Relaxed structures from a DFT study of N on P's site at the antiphase boundary on (110) in GaP (F-43m); after sliding sideways from the ideal structure

They can include metastable forms, forms that only their symmetry keeps from distorting, and reference structures, such as a clean host or a free molecule. Many lattices were held, and may come from another functional. Learned potentials proposed many of the starting structures, and made any amorphous part.

A periodic cell with the fault and a point defect at one site (108 Ga, 1 N and 107 P atoms), relaxed in r2SCAN:
216
Lattice="0 10.9329 0 -11.5961 0 0 0 0 34.8195" pbc="T T T"
Ga -9.668 2.939 1.029
Ga -5.798 2.943 0.98
Ga -1.941 2.943 0.98
P -7.736 4.301 0.969
P -3.869 4.32 0.97
P -0.003 4.302 0.968
Ga -9.667 8.394 0.979
Ga -5.811 8.388 0.989
Ga -1.927 8.387 0.989
P -3.869 9.75 0.965
P -7.736 9.763 0.963
P -0.002 9.763 0.962
Ga -7.739 0.204 2.879
Ga -3.869 0.214 2.867
Ga 0.001 0.204 2.879
P -5.804 1.574 2.919
P -1.934 1.574 2.919
Ga -11.575 5.632 2.915
Ga -7.759 5.632 2.916
Ga -3.869 5.696 2.899
P -9.667 7.032 2.931
P -9.667 1.565 2.992
P -5.832 7.036 2.954
P -1.906 7.036 2.954
P -11.557 4.248 4.844
P -7.776 4.248 4.844
P -3.868 4.319 4.803
Ga -9.667 8.441 4.846
P -11.563 9.847 4.84
P -7.77 9.847 4.84
P -3.868 9.794 4.788
Ga -5.8 2.957 4.861
Ga -1.936 2.957 4.861
Ga -5.824 8.468 4.869
Ga -1.912 8.467 4.868
Ga -9.666 2.783 5.073
Ga -3.867 0.095 6.792
Ga -11.355 0.258 6.817
Ga -7.974 0.258 6.817
P -5.859 1.502 6.767
P -1.874 1.502 6.767
N -9.665 1.556 6.787
Ga -7.728 5.565 6.802
Ga -3.867 5.58 6.799
Ga -0.005 5.565 6.802
P -9.665 6.978 6.755
P -5.806 6.994 6.752
P -1.927 6.994 6.752
P -9.663 2.442 8.372
Ga -11.559 3.957 8.582
Ga -7.768 3.957 8.583
Ga -3.865 4.026 8.633
P -5.835 8.119 8.647
P -1.897 8.119 8.647
Ga -11.532 9.546 8.621
Ga -7.795 9.545 8.621
Ga -3.866 9.495 8.637
P -5.797 2.608 8.675
P -1.934 2.608 8.675
P -9.664 8.058 8.681
Ga -9.663 1.147 10.469
Ga -5.796 1.155 10.589
Ga -1.932 1.155 10.589
P -11.576 5.218 10.603
P -7.748 5.218 10.603
P -3.864 5.291 10.624
Ga -9.662 6.597 10.59
Ga -5.829 6.622 10.554
Ga -1.899 6.623 10.555
P -3.864 10.725 10.648
P -11.594 10.729 10.651
P -7.731 10.729 10.651
P -9.661 2.522 12.45
P -5.792 2.54 12.522
P -1.935 2.54 12.522
Ga -11.588 3.894 12.547
Ga -7.735 3.893 12.548
P -9.661 7.989 12.522
P -5.806 7.984 12.511
P -1.921 7.985 12.512
Ga -3.864 3.919 12.551
Ga -3.864 9.348 12.555
Ga -11.592 9.36 12.564
Ga -7.73 9.36 12.565
Ga -9.661 1.164 14.423
Ga -5.79 1.163 14.463
Ga -1.934 1.163 14.462
P -11.591 5.256 14.478
P -7.731 5.256 14.478
P -3.863 5.266 14.487
Ga -9.661 6.626 14.469
Ga -5.8 6.625 14.463
Ga -1.926 6.625 14.463
P -11.594 10.731 14.482
P -7.728 10.732 14.482
P -3.862 10.719 14.48
P -9.66 2.52 16.386
P -5.794 2.523 16.411
P -1.931 2.522 16.411
Ga -11.592 3.889 16.405
Ga -7.729 3.89 16.405
Ga -3.862 3.893 16.411
P -9.66 7.992 16.412
P -5.798 7.991 16.408
P -1.927 7.991 16.409
Ga -11.592 9.363 16.41
Ga -7.729 9.363 16.41
Ga -3.862 9.357 16.41
Ga -9.66 1.159 18.342
P -11.592 5.255 18.335
P -7.729 5.255 18.335
P -3.862 5.259 18.338
P -11.593 10.725 18.339
P -7.728 10.725 18.339
P -3.862 10.722 18.339
Ga -5.794 1.158 18.356
Ga -1.93 1.158 18.357
Ga -9.661 6.624 18.356
Ga -5.797 6.624 18.353
Ga -1.928 6.625 18.354
P -9.661 2.521 20.296
P -5.795 2.522 20.305
P -1.931 2.522 20.305
Ga -11.593 3.889 20.262
Ga -7.728 3.89 20.262
Ga -3.863 3.891 20.264
P -9.661 7.988 20.305
P -5.797 7.987 20.303
P -1.929 7.988 20.304
Ga -11.593 9.357 20.265
Ga -7.729 9.357 20.264
Ga -3.863 9.355 20.264
Ga -9.662 1.139 22.24
Ga -5.796 1.138 22.244
Ga -1.931 1.138 22.244
P -11.594 5.243 22.191
P -7.73 5.243 22.191
P -3.864 5.244 22.192
Ga -9.662 6.604 22.245
Ga -5.797 6.605 22.244
Ga -1.93 6.605 22.244
P -11.594 10.711 22.192
P -7.729 10.71 22.191
P -3.864 10.709 22.191
P -9.663 2.588 24.169
P -5.797 2.588 24.169
P -1.932 2.588 24.169
Ga -7.73 4.007 24.208
Ga -3.865 4.008 24.207
Ga 0.001 4.007 24.207
P -9.663 8.054 24.169
P -5.798 8.054 24.169
P -1.932 8.054 24.169
Ga -7.731 9.474 24.208
Ga -3.865 9.473 24.207
Ga 0.001 9.474 24.208
Ga -7.731 0.084 26.058
Ga -3.866 0.083 26.057
Ga 0 0.084 26.058
P -9.664 1.503 26.098
P -5.798 1.503 26.097
P -1.934 1.503 26.097
Ga -7.731 5.55 26.058
Ga 0 5.549 26.058
Ga -3.866 5.551 26.057
P -9.664 6.969 26.097
P -5.799 6.97 26.097
P -1.933 6.969 26.097
Ga -9.665 2.953 28.026
Ga -5.8 2.953 28.021
Ga -1.935 2.954 28.021
Ga -9.666 8.42 28.021
Ga -5.801 8.419 28.022
Ga -1.934 8.42 28.022
P -7.733 4.314 28.075
P -3.868 4.315 28.074
P -0.002 4.314 28.075
P -7.733 9.781 28.075
P -3.867 9.779 28.073
P -0.001 9.781 28.075
Ga -7.735 0.204 30.001
Ga -3.869 0.201 30
Ga -0.003 0.203 30.002
P -9.667 1.572 29.972
P -5.801 1.57 29.961
P -1.936 1.57 29.96
Ga -7.735 5.667 30.003
Ga -3.869 5.67 30.001
Ga -0.003 5.667 30.003
P -9.667 7.037 29.962
P -5.803 7.037 29.963
P -1.935 7.036 29.963
Ga -9.668 2.932 31.929
Ga -5.801 2.932 31.911
Ga -1.938 2.932 31.911
P -7.735 4.299 31.931
P -3.869 4.301 31.927
P -0.005 4.299 31.931
Ga -9.667 8.404 31.909
Ga -5.804 8.403 31.912
Ga -1.935 8.402 31.912
P -7.736 9.773 31.929
P -3.869 9.767 31.926
P -0.003 9.772 31.929
Ga -7.735 0.204 33.86
Ga -3.869 0.192 33.858
Ga -0.004 0.203 33.86
P -9.668 1.573 33.888
P -5.798 1.569 33.859
P -1.94 1.569 33.858
Ga -7.737 5.666 33.857
Ga -3.87 5.669 33.853
Ga -0.002 5.666 33.857
P -9.668 7.036 33.851
P -5.805 7.035 33.856
P -1.935 7.034 33.856

A periodic cell with the fault and a point defect at one site (108 Ga, 1 N and 107 P atoms), relaxed in r2SCAN:
216
Lattice="0 10.9329 0 -11.5961 0 0 0 0 34.8195" pbc="T T T"
Ga -9.672 2.939 0.975
Ga -5.799 2.945 0.968
Ga -1.925 2.939 0.975
P -7.734 4.306 0.958
P -3.864 4.306 0.958
P -0.001 4.304 1.047
Ga -9.688 8.368 1.009
Ga -5.799 8.434 0.993
Ga -1.909 8.368 1.009
P -7.762 9.773 0.993
P -3.836 9.773 0.993
P -0.001 9.762 0.963
Ga 0 0.216 2.869
Ga -7.757 0.251 2.901
Ga -3.84 0.251 2.901
P -5.798 1.583 2.914
Ga -7.73 5.678 2.883
Ga -3.867 5.678 2.883
P -5.798 7.046 2.916
P -9.707 1.632 2.952
P -1.889 1.632 2.952
P -9.705 6.974 2.961
P -1.892 6.974 2.961
Ga -0.001 5.498 3.126
Ga -5.798 2.961 4.844
Ga -9.905 3.137 4.828
Ga -1.691 3.138 4.828
P -7.789 4.311 4.785
P -3.807 4.311 4.786
N 0.001 4.306 4.775
Ga -9.665 8.424 4.837
Ga -5.798 8.444 4.837
Ga -1.932 8.424 4.837
P -7.74 9.794 4.789
P -3.857 9.794 4.789
P 0 9.788 4.788
Ga 0 5.367 6.539
P -9.71 1.585 6.712
P -1.887 1.585 6.712
P -9.689 6.922 6.698
P -1.907 6.922 6.698
P -5.798 6.984 6.74
Ga -7.771 0.142 6.768
Ga -3.825 0.142 6.768
Ga -0.001 0.111 6.791
P -5.798 1.513 6.756
Ga -7.727 5.564 6.778
Ga -3.869 5.564 6.779
Ga -7.731 4.022 8.629
Ga -3.866 4.022 8.629
Ga 0 3.998 8.564
P -9.688 8.024 8.626
P -1.91 8.023 8.626
P -5.798 8.098 8.645
Ga -7.767 9.487 8.598
Ga -3.829 9.487 8.598
Ga -0.001 9.47 8.613
P -9.664 2.599 8.671
P -5.798 2.601 8.676
P -1.932 2.599 8.672
Ga -9.666 1.136 10.583
Ga -5.799 1.13 10.577
Ga -1.931 1.136 10.583
P -7.726 5.262 10.638
P -3.871 5.262 10.638
P -0.001 5.253 10.581
Ga -9.665 6.611 10.573
Ga -5.799 6.635 10.576
Ga -1.932 6.611 10.573
P -7.738 10.703 10.629
P -3.859 10.703 10.629
P 0 10.704 10.633
P -9.663 2.528 12.514
P -5.799 2.518 12.517
P -1.934 2.528 12.514
Ga 0 3.895 12.521
P -9.665 7.989 12.516
P -5.798 7.996 12.527
P -1.932 7.989 12.517
Ga -7.727 3.895 12.557
Ga -3.871 3.895 12.557
Ga -7.734 9.358 12.561
Ga -3.863 9.358 12.561
Ga 0 9.358 12.562
Ga -9.665 1.164 14.466
Ga -5.798 1.159 14.469
Ga -1.931 1.164 14.466
P -7.731 5.257 14.486
P -3.866 5.257 14.486
P 0 5.254 14.462
Ga -9.665 6.623 14.463
Ga -5.799 6.624 14.47
Ga -1.932 6.622 14.463
P -7.734 10.727 14.485
P -3.863 10.728 14.485
P 0 10.727 14.485
P -9.664 2.524 16.413
P -5.799 2.523 16.415
P -1.933 2.524 16.413
Ga -7.731 3.892 16.415
Ga -3.866 3.892 16.415
Ga 0 3.893 16.401
P -9.665 7.988 16.41
P -5.799 7.991 16.414
P -1.932 7.988 16.41
Ga -7.733 9.359 16.412
Ga -3.864 9.359 16.412
Ga 0 9.359 16.413
P -7.731 5.259 18.343
P -3.866 5.259 18.343
P 0 5.257 18.335
P -7.732 10.724 18.342
P -3.865 10.724 18.342
P 0 10.723 18.342
Ga -9.665 1.159 18.36
Ga -5.798 1.157 18.36
Ga -1.932 1.159 18.36
Ga -9.665 6.625 18.358
Ga -5.799 6.626 18.36
Ga -1.932 6.625 18.358
P -9.664 2.524 20.308
P -5.798 2.522 20.309
P -1.933 2.524 20.308
Ga -7.73 3.892 20.269
Ga -3.866 3.892 20.269
Ga 0 3.892 20.266
P -9.664 7.989 20.308
P -5.798 7.99 20.309
P -1.933 7.989 20.308
Ga -7.731 9.358 20.269
Ga -3.865 9.358 20.269
Ga 0 9.358 20.27
Ga -9.664 1.141 22.249
Ga -5.799 1.14 22.25
Ga -1.933 1.141 22.249
P -7.731 5.246 22.196
P -3.866 5.246 22.196
P 0 5.245 22.197
Ga -9.664 6.607 22.249
Ga -5.798 6.607 22.25
Ga -1.933 6.607 22.249
P -7.732 10.712 22.196
P -3.865 10.712 22.197
P 0 10.712 22.196
P -9.664 2.59 24.175
P -5.799 2.589 24.174
P -1.933 2.59 24.175
Ga -7.731 4.01 24.212
Ga -3.866 4.01 24.212
Ga 0 4.01 24.216
P -9.664 8.056 24.175
P -5.799 8.058 24.174
P -1.933 8.056 24.175
Ga -7.732 9.476 24.213
Ga -3.865 9.476 24.213
Ga 0 9.476 24.213
Ga -7.732 0.085 26.064
Ga -3.865 0.085 26.064
Ga -0.001 0.085 26.063
P -9.665 1.506 26.103
P -5.799 1.504 26.102
P -1.933 1.506 26.103
Ga -7.73 5.553 26.062
Ga -3.867 5.553 26.063
Ga -0.001 5.551 26.071
P -9.664 6.971 26.104
P -5.799 6.973 26.101
P -1.933 6.971 26.104
Ga -9.665 2.957 28.027
Ga -5.799 2.954 28.026
Ga -1.933 2.957 28.027
Ga -9.665 8.42 28.029
Ga -5.799 8.423 28.027
Ga -1.933 8.42 28.029
P -7.731 4.316 28.078
P -3.867 4.316 28.078
P -0.001 4.318 28.092
P -7.733 9.783 28.081
P -3.865 9.783 28.081
P -0.001 9.783 28.079
Ga -7.734 0.206 30.009
Ga -3.864 0.206 30.009
Ga -0.001 0.207 30.004
P -9.665 1.576 29.968
P -5.799 1.571 29.966
P -1.933 1.576 29.968
Ga -7.73 5.669 30.006
Ga -3.868 5.668 30.006
Ga -0.001 5.667 30.029
P -9.664 7.035 29.97
P -5.799 7.039 29.965
P -1.934 7.035 29.97
Ga -9.665 2.94 31.919
Ga -5.799 2.928 31.919
Ga -1.933 2.94 31.919
P -7.728 4.304 31.934
P -3.87 4.304 31.934
Ga -9.666 8.401 31.918
Ga -5.799 8.406 31.913
Ga -1.932 8.401 31.918
P -7.735 9.769 31.933
P -3.864 9.769 31.933
P -0.001 9.769 31.927
P -0.001 4.309 31.97
Ga -7.742 0.191 33.869
Ga -3.856 0.191 33.869
Ga -0.001 0.197 33.855
P -9.667 1.569 33.858
P -5.799 1.554 33.863
P -1.931 1.569 33.858
Ga -7.727 5.676 33.859
Ga -3.871 5.676 33.859
Ga -0.001 5.672 33.918
P -9.665 7.036 33.866
P -1.933 7.036 33.866
P -5.799 7.057 33.866

A periodic cell with the fault and a point defect at one site (108 Ga, 1 N and 107 P atoms), relaxed in r2SCAN:
216
Lattice="0 10.9329 0 -11.5961 0 0 0 0 34.8195" pbc="T T T"
Ga -5.798 2.95 0.976
Ga -1.934 2.95 0.976
P -11.555 4.245 0.994
P -7.773 4.245 0.994
P -3.866 4.317 0.954
Ga -9.665 8.424 0.968
Ga -5.83 8.456 0.999
Ga -1.904 8.456 0.999
P -11.554 9.844 0.995
P -7.776 9.844 0.995
P -3.866 9.782 0.951
Ga -9.664 2.774 1.204
Ga -3.866 0.22 2.861
Ga -11.355 0.396 2.867
Ga -7.973 0.396 2.867
N -9.664 1.584 2.89
P -5.855 1.575 2.903
P -1.876 1.575 2.903
Ga -11.594 5.67 2.867
Ga -7.734 5.669 2.867
Ga -3.866 5.696 2.866
P -9.664 7.044 2.905
P -5.811 7.051 2.908
P -1.922 7.051 2.908
Ga -9.664 2.778 4.576
P -11.552 4.249 4.735
P -7.775 4.249 4.735
P -11.549 9.858 4.735
P -7.78 9.857 4.735
Ga -5.798 2.964 4.821
Ga -1.934 2.965 4.821
P -3.866 4.324 4.775
Ga -9.665 8.441 4.831
Ga -5.828 8.479 4.801
Ga -1.905 8.479 4.801
P -3.866 9.8 4.776
P -9.664 1.476 6.676
P -5.801 1.51 6.743
P -1.931 1.51 6.743
P -9.664 6.97 6.732
P -5.826 6.984 6.705
P -1.907 6.984 6.705
Ga -7.732 0.08 6.786
Ga -3.866 0.098 6.791
Ga 0.001 0.08 6.786
Ga -11.574 5.523 6.75
Ga -7.755 5.523 6.75
Ga -3.866 5.59 6.765
P -9.664 2.59 8.601
Ga -7.73 4.008 8.616
Ga -3.866 4.034 8.619
Ga -0.002 4.008 8.616
Ga -7.728 9.466 8.627
Ga -3.866 9.461 8.617
Ga -0.004 9.466 8.627
P -5.793 2.6 8.664
P -1.939 2.6 8.664
P -9.664 8.049 8.663
P -5.806 8.041 8.651
P -1.926 8.041 8.651
Ga -9.664 1.143 10.55
Ga -5.794 1.14 10.582
Ga -1.938 1.141 10.582
P -11.594 5.239 10.634
P -7.735 5.239 10.634
P -3.866 5.246 10.644
Ga -9.664 6.603 10.586
Ga -5.802 6.6 10.581
Ga -1.93 6.6 10.582
P -7.731 10.715 10.632
P -3.866 10.703 10.633
P -0.001 10.716 10.632
P -9.663 2.517 12.506
P -5.798 2.518 12.525
P -1.934 2.519 12.525
P -9.664 7.99 12.522
P -5.801 7.988 12.519
P -1.931 7.989 12.519
Ga -7.732 3.885 12.561
Ga -3.866 3.887 12.567
Ga 0.001 3.885 12.56
Ga -7.732 9.36 12.561
Ga -3.866 9.354 12.562
Ga 0.001 9.36 12.56
Ga -9.664 1.156 14.462
Ga -5.798 1.154 14.474
Ga -1.933 1.155 14.473
P -7.732 5.254 14.486
P -3.865 5.257 14.49
P 0.001 5.254 14.486
Ga -9.664 6.623 14.47
Ga -5.8 6.623 14.469
Ga -1.931 6.623 14.469
P -7.731 10.722 14.489
P -3.865 10.72 14.489
P 0 10.722 14.489
P -9.663 2.52 16.412
P -5.798 2.521 16.418
P -1.933 2.521 16.418
Ga -7.731 3.889 16.416
Ga -3.865 3.891 16.418
Ga 0 3.889 16.417
P -9.663 7.986 16.418
P -5.799 7.986 16.417
P -1.932 7.986 16.417
Ga -7.731 9.356 16.418
Ga -3.865 9.355 16.418
Ga 0.001 9.356 16.418
P -7.731 5.255 18.346
P -3.865 5.256 18.347
P 0 5.254 18.347
P -7.731 10.722 18.346
P -3.865 10.721 18.346
P 0 10.722 18.347
Ga -9.664 1.156 18.362
Ga -5.798 1.156 18.364
Ga -1.932 1.156 18.364
Ga -9.664 6.622 18.365
Ga -5.799 6.622 18.364
Ga -1.932 6.622 18.364
P -9.663 2.52 20.313
P -5.798 2.521 20.313
P -1.933 2.521 20.313
Ga -7.73 3.889 20.273
Ga -3.866 3.89 20.273
Ga 0 3.888 20.274
P -9.663 7.988 20.313
P -5.799 7.987 20.313
P -1.932 7.988 20.313
Ga -7.731 9.356 20.273
Ga -3.866 9.355 20.273
Ga 0 9.356 20.274
P -7.731 5.243 22.201
P -3.865 5.245 22.2
P 0 5.243 22.201
P -7.731 10.711 22.201
P -3.865 10.71 22.2
P 0 10.711 22.201
Ga -9.663 1.14 22.256
Ga -5.798 1.139 22.254
Ga -1.933 1.139 22.254
Ga -9.663 6.605 22.253
Ga -5.799 6.605 22.254
Ga -1.932 6.605 22.254
P -9.663 2.589 24.185
P -5.798 2.59 24.177
P -1.933 2.59 24.178
Ga -7.731 4.009 24.218
Ga -3.865 4.011 24.217
Ga 0 4.009 24.219
P -9.663 8.055 24.178
P -5.799 8.055 24.179
P -1.932 8.055 24.179
Ga -7.731 9.475 24.217
Ga -3.865 9.474 24.217
Ga 0 9.475 24.217
Ga -7.731 0.086 26.066
Ga -3.866 0.085 26.066
Ga 0 0.086 26.067
P -9.663 1.505 26.115
P -5.798 1.505 26.105
P -1.933 1.505 26.105
Ga -7.731 5.551 26.069
Ga -3.866 5.554 26.067
Ga 0.001 5.551 26.07
P -9.663 6.973 26.107
P -5.799 6.973 26.108
P -1.932 6.972 26.108
Ga -9.664 2.954 28.049
Ga -5.796 2.954 28.03
Ga -1.935 2.955 28.03
Ga -9.663 8.427 28.028
Ga -5.801 8.425 28.033
Ga -1.931 8.425 28.032
P -7.731 4.314 28.086
P -3.866 4.318 28.083
P 0 4.314 28.086
P -7.731 9.789 28.085
P -3.866 9.783 28.082
P 0.001 9.789 28.085
Ga -7.731 0.212 30.012
Ga -3.866 0.198 30.012
Ga 0 0.211 30.012
P -9.664 1.58 30.004
P -5.794 1.576 29.973
P -1.937 1.575 29.972
Ga -11.595 5.671 30.01
Ga -7.733 5.672 30.01
Ga -3.866 5.676 30.007
P -9.664 7.04 29.965
P -5.801 7.041 29.972
P -1.93 7.04 29.971
Ga -5.793 2.948 31.918
Ga -1.939 2.948 31.918
P -7.732 4.307 31.939
P -3.866 4.329 31.943
P -0.001 4.307 31.939
Ga -9.664 8.401 31.913
Ga -5.809 8.396 31.927
Ga -1.923 8.395 31.927
P -11.595 9.771 31.932
P -7.734 9.771 31.932
P -3.866 9.756 31.937
Ga -9.664 2.945 31.969
Ga -3.866 0.214 33.845
Ga -11.59 0.209 33.852
Ga -7.74 0.209 33.852
P -9.665 1.575 33.932
P -5.801 1.578 33.853
P -1.932 1.578 33.853
Ga -11.572 5.641 33.885
Ga -7.757 5.641 33.885
Ga -3.867 5.708 33.872
P -9.665 7.039 33.861
P -5.831 7.048 33.891
P -1.902 7.048 33.89

A periodic cell with the fault and a point defect at one site (108 Ga, 1 N and 107 P atoms), relaxed in r2SCAN:
216
Lattice="0 10.9329 0 -11.5961 0 0 0 0 34.8195" pbc="T T T"
N -11.595 4.309 0.944
P -7.787 4.306 0.942
P -3.807 4.305 0.942
P -7.741 9.783 0.942
P -3.854 9.783 0.942
P 0.001 9.775 0.941
Ga -5.797 2.95 0.959
Ga -9.901 3.123 0.955
Ga -1.692 3.124 0.955
Ga -9.664 8.403 0.96
Ga -5.797 8.428 0.96
Ga -1.931 8.403 0.96
Ga 0.001 5.495 2.616
Ga -7.759 0.258 2.827
Ga -3.835 0.258 2.827
Ga -7.73 5.683 2.847
Ga -3.865 5.682 2.847
Ga 0.001 0.222 2.855
P -9.707 1.643 2.852
P -5.797 1.585 2.895
P -1.887 1.643 2.852
P -9.706 6.977 2.85
P -5.797 7.049 2.893
P -1.888 6.976 2.85
P 0.001 4.312 4.689
P -7.763 9.792 4.734
P -3.832 9.792 4.734
Ga -9.669 2.958 4.825
Ga -5.798 2.965 4.831
Ga -1.925 2.958 4.825
P -7.732 4.32 4.771
P -3.863 4.319 4.771
Ga -9.687 8.392 4.79
Ga -1.908 8.392 4.79
Ga -5.797 8.462 4.803
P 0.001 9.781 4.763
P -9.664 1.503 6.739
P -5.798 1.492 6.732
P -1.931 1.503 6.739
Ga 0 5.552 6.718
P -9.662 6.969 6.73
P -5.798 6.997 6.729
P -1.933 6.969 6.73
Ga -7.74 0.075 6.766
Ga -3.856 0.075 6.766
Ga 0 0.082 6.781
Ga -7.722 5.562 6.777
Ga -3.873 5.562 6.777
Ga -7.724 4.012 8.623
Ga -3.872 4.012 8.623
Ga 0 4.01 8.589
Ga -7.732 9.474 8.623
Ga -3.864 9.474 8.623
Ga 0 9.474 8.628
P -9.662 2.594 8.661
P -5.798 2.581 8.66
P -1.934 2.594 8.661
P -9.665 8.054 8.658
P -5.798 8.06 8.667
P -1.931 8.054 8.658
Ga -9.664 1.144 10.586
Ga -5.798 1.137 10.587
Ga -1.932 1.144 10.586
P -7.73 5.244 10.641
P -3.867 5.243 10.641
P 0 5.243 10.616
Ga -9.664 6.604 10.582
Ga -5.798 6.606 10.588
Ga -1.933 6.604 10.582
P -7.733 10.712 10.638
P -3.863 10.712 10.638
P 0 10.714 10.641
P -9.664 2.524 12.526
P -5.798 2.52 12.527
P -1.933 2.524 12.526
P -9.664 7.987 12.523
P -5.798 7.99 12.527
P -1.932 7.987 12.524
Ga -7.73 3.89 12.568
Ga -3.867 3.89 12.568
Ga 0 3.892 12.552
Ga -7.732 9.357 12.565
Ga -3.865 9.357 12.565
Ga 0 9.357 12.566
Ga -9.665 1.158 14.475
Ga -5.798 1.155 14.476
Ga -1.932 1.158 14.475
P -7.731 5.257 14.494
P -3.866 5.257 14.494
P 0 5.255 14.485
Ga -9.665 6.624 14.474
Ga -5.798 6.624 14.476
Ga -1.932 6.623 14.474
P -7.732 10.723 14.492
P -3.864 10.723 14.492
P 0 10.722 14.493
P -9.664 2.522 16.422
P -5.798 2.521 16.422
P -1.933 2.522 16.422
Ga -7.731 3.891 16.422
Ga -3.866 3.891 16.422
Ga 0 3.891 16.419
P -9.664 7.987 16.422
P -5.798 7.989 16.422
P -1.933 7.987 16.422
Ga -7.732 9.357 16.422
Ga -3.865 9.357 16.422
Ga 0 9.356 16.423
Ga -9.665 1.158 18.369
Ga -5.798 1.156 18.369
Ga -1.932 1.158 18.369
P -7.731 5.256 18.351
P -3.866 5.256 18.351
P 0 5.255 18.352
Ga -9.664 6.623 18.369
Ga -5.798 6.623 18.368
Ga -1.933 6.623 18.369
P -7.732 10.723 18.351
P -3.865 10.723 18.351
P 0 10.722 18.352
P -9.664 2.522 20.319
P -5.799 2.521 20.318
P -1.933 2.522 20.319
Ga -7.73 3.89 20.278
Ga -3.866 3.89 20.278
Ga 0 3.891 20.283
P -9.664 7.987 20.319
P -5.798 7.989 20.318
P -1.933 7.987 20.319
Ga -7.731 9.356 20.278
Ga -3.865 9.356 20.278
Ga 0 9.356 20.279
P -7.731 5.245 22.205
P -3.866 5.245 22.205
P 0 5.244 22.214
P -7.732 10.71 22.206
P -3.865 10.71 22.206
P 0 10.71 22.205
Ga -9.664 1.139 22.259
Ga -5.798 1.137 22.259
Ga -1.933 1.139 22.259
Ga -9.664 6.606 22.26
Ga -5.798 6.607 22.258
Ga -1.933 6.606 22.26
P -9.664 2.591 24.183
P -5.798 2.588 24.182
P -1.933 2.591 24.183
Ga -7.73 4.009 24.22
Ga -3.866 4.009 24.22
Ga 0 4.009 24.233
P -9.665 8.054 24.187
P -5.798 8.058 24.183
P -1.932 8.054 24.187
Ga -7.733 9.476 24.224
Ga -3.864 9.476 24.224
Ga 0 9.476 24.222
Ga -7.733 0.088 26.073
Ga -3.863 0.087 26.073
Ga 0 0.09 26.069
P -9.664 1.51 26.112
P -5.798 1.504 26.11
P -1.933 1.51 26.112
Ga 0 5.547 26.095
Ga -7.728 5.55 26.071
Ga -3.868 5.55 26.071
P -9.663 6.968 26.114
P -5.798 6.973 26.11
P -1.933 6.968 26.114
Ga -5.798 2.949 28.037
Ga -9.664 2.962 28.037
Ga -1.933 2.962 28.037
Ga -9.666 8.42 28.036
Ga -5.798 8.425 28.032
Ga -1.93 8.42 28.036
P -7.726 4.319 28.089
P -3.87 4.319 28.089
P 0 4.322 28.125
P -7.734 9.782 28.088
P -3.863 9.781 28.087
P 0 9.782 28.081
Ga -7.741 0.194 30.02
Ga -3.855 0.194 30.02
Ga 0 0.201 30.007
P -9.665 1.571 29.969
P -5.798 1.556 29.974
P -1.931 1.571 29.969
Ga -7.725 5.682 30.012
Ga -3.871 5.681 30.012
P -9.664 7.04 29.979
P -1.932 7.04 29.979
P -5.798 7.062 29.982
Ga 0 5.677 30.068
Ga -9.671 2.942 31.908
Ga -5.798 2.948 31.902
Ga -1.925 2.942 31.908
P -7.733 4.309 31.927
P -3.863 4.309 31.928
Ga -9.688 8.373 31.944
Ga -5.798 8.44 31.932
Ga -1.908 8.373 31.944
P 0 9.768 31.935
P 0 4.306 32.013
P -7.762 9.778 31.964
P -3.834 9.778 31.963
Ga 0 0.221 33.844
P -5.797 1.586 33.845
Ga -7.758 0.255 33.873
Ga -3.837 0.255 33.873
P -9.707 1.641 33.885
P -1.888 1.642 33.885
Ga -7.729 5.681 33.854
Ga -3.866 5.681 33.854
P -9.705 6.977 33.891
P -5.798 7.05 33.85
P -1.89 6.977 33.891
Ga 0.001 5.498 34.092
